Relaxed surfaces of TiZrSn4 (F222)

Miller indices refer to the conventional cell with roughly a = 9.4 Å, b = 5.5 Å, c = 9.7 Å. A slab's termination, or an adsorbate's site, needn't be the most stable one. Unless it was free, the lattice is the bulk crystal's, which may come from another functional.

A (311) slab (12 Sn, 3 Ti and 3 Zr atoms), relaxed in RPBE with the first 6 atoms held:
18
Lattice="5.7348 0 0 -1.4572 8.8652 0 0 0 21.1691" pbc="T T F"
Sn 1.426 1.172 10.199
Ti 2.852 4.158 10.247
Sn 4.278 7.145 10.295
Sn -0.016 4.565 10.874
Zr 1.41 7.551 10.922
Sn 4.293 1.672 10.97
Sn 4.376 5.423 7.374
Sn 2.739 2.513 7.538
Ti 0.036 8.237 7.943
Sn 2.885 8.773 7.873
Zr -0.093 2.831 8.312
Sn 1.476 5.756 8.276
Ti 0.113 0.037 12.759
Sn 2.705 5.801 12.897
Sn 1.403 2.778 13.357
Zr 4.284 3.388 13.421
Sn 3.07 0.308 13.644
Sn -0.177 6.453 13.745

A (311) slab (12 Sn, 3 Ti and 3 Zr atoms), relaxed in RPBE with the first 9 atoms held:
18
Lattice="5.7348 0 0 -1.4572 8.8652 0 0 0 21.1691" pbc="T T F"
Sn 4.376 5.423 6.124
Sn 2.739 2.513 6.288
Sn 2.885 8.773 6.623
Ti 0.036 8.237 6.693
Sn 1.476 5.756 7.026
Zr -0.093 2.831 7.062
Sn 1.426 1.172 8.949
Ti 2.852 4.158 8.997
Sn 4.278 7.145 9.045
Sn 4.252 1.627 9.591
Zr 1.422 7.567 9.567
Sn 0.035 4.56 9.707
Ti 0.049 0.078 11.483
Sn 2.671 5.822 11.627
Zr 4.212 3.346 12.076
Sn 1.333 2.768 12.155
Sn 3.003 0.301 12.324
Sn -0.194 6.492 12.457

A (311) slab with H added as an adsorbate (1 H, 12 Sn, 3 Ti and 3 Zr atoms), relaxed in RPBE with the first 9 atoms held:
19
Lattice="5.7348 0 0 -1.4572 8.8652 0 0 0 21.1691" pbc="T T F"
Sn -0.177 6.453 6.174
Sn 3.07 0.308 6.275
Zr 4.284 3.388 6.498
Sn 1.403 2.778 6.562
Sn 2.705 5.801 7.022
Ti 0.113 0.037 7.16
Sn 4.293 1.672 8.949
Sn -0.016 4.565 9.045
Zr 1.41 7.551 8.997
Ti 2.844 4.149 9.501
Sn 1.472 1.264 9.619
Sn 4.226 7.088 9.695
Sn 1.479 5.762 11.628
Zr 0.159 2.729 11.759
Sn 4.153 0.006 11.878
Ti -0.118 8.399 11.968
Sn 3.021 3.055 12.473
H 1.033 1.223 12.777
Sn 4.443 5.749 12.816

A (311) slab with H added as an adsorbate (1 H, 12 Sn, 3 Ti and 3 Zr atoms), relaxed in RPBE with the first 9 atoms held:
19
Lattice="5.7348 0 0 -1.4572 8.8652 0 0 0 21.1691" pbc="T T F"
Sn 4.376 5.423 6.124
Sn 2.739 2.513 6.288
Sn 2.885 8.773 6.623
Ti 0.036 8.237 6.693
Sn 1.476 5.756 7.026
Zr -0.093 2.831 7.062
Sn 1.426 1.172 8.949
Ti 2.852 4.158 8.997
Sn 4.278 7.145 9.045
Sn 4.26 1.622 9.606
Zr 1.43 7.523 9.553
Sn 0.012 4.596 9.664
Ti -0.039 0.264 11.672
Sn 1.586 2.901 11.744
Sn 2.769 5.848 11.685
Zr 4.45 3.205 12.187
Sn 2.874 0.218 12.365
Sn -0.16 6.469 12.582
H 5.294 1.548 13.011

A (311) slab with H added as an adsorbate (1 H, 12 Sn, 3 Ti and 3 Zr atoms), relaxed in RPBE with the first 9 atoms held:
19
Lattice="5.7348 0 0 -1.4572 8.8652 0 0 0 21.1691" pbc="T T F"
Sn 4.376 5.423 6.124
Sn 2.739 2.513 6.288
Sn 2.885 8.773 6.623
Ti 0.036 8.237 6.693
Sn 1.476 5.756 7.026
Zr -0.093 2.831 7.062
Sn 1.426 1.172 8.949
Ti 2.852 4.158 8.997
Sn 4.278 7.145 9.045
Zr 1.433 7.545 9.576
Sn 4.22 1.644 9.668
Sn 0.014 4.528 9.74
Ti 0.007 0.035 11.462
Sn 2.583 5.734 11.681
Sn 1.295 2.669 12.076
Zr 4.206 3.324 12.249
Sn 2.996 0.178 12.383
Sn -0.252 6.47 12.481
H -0.07 3.401 13.554

A (311) slab (12 Sn, 3 Ti and 3 Zr atoms), relaxed in RPBE with the first 9 atoms held:
18
Lattice="5.7348 0 0 -1.4572 8.8652 0 0 0 21.1691" pbc="T T F"
Sn -0.177 6.453 6.174
Sn 3.07 0.308 6.275
Zr 4.284 3.388 6.498
Sn 1.403 2.778 6.562
Sn 2.705 5.801 7.022
Ti 0.113 0.037 7.16
Sn 4.293 1.672 8.949
Sn -0.016 4.565 9.045
Zr 1.41 7.551 8.997
Sn 1.471 1.277 9.597
Ti 2.867 4.118 9.596
Sn 4.236 7.102 9.639
Zr -0.062 2.802 11.599
Sn 1.5 5.747 11.626
Ti 0.068 8.281 11.868
Sn 2.904 8.781 12.016
Sn 2.768 2.519 12.344
Sn 4.396 5.399 12.552
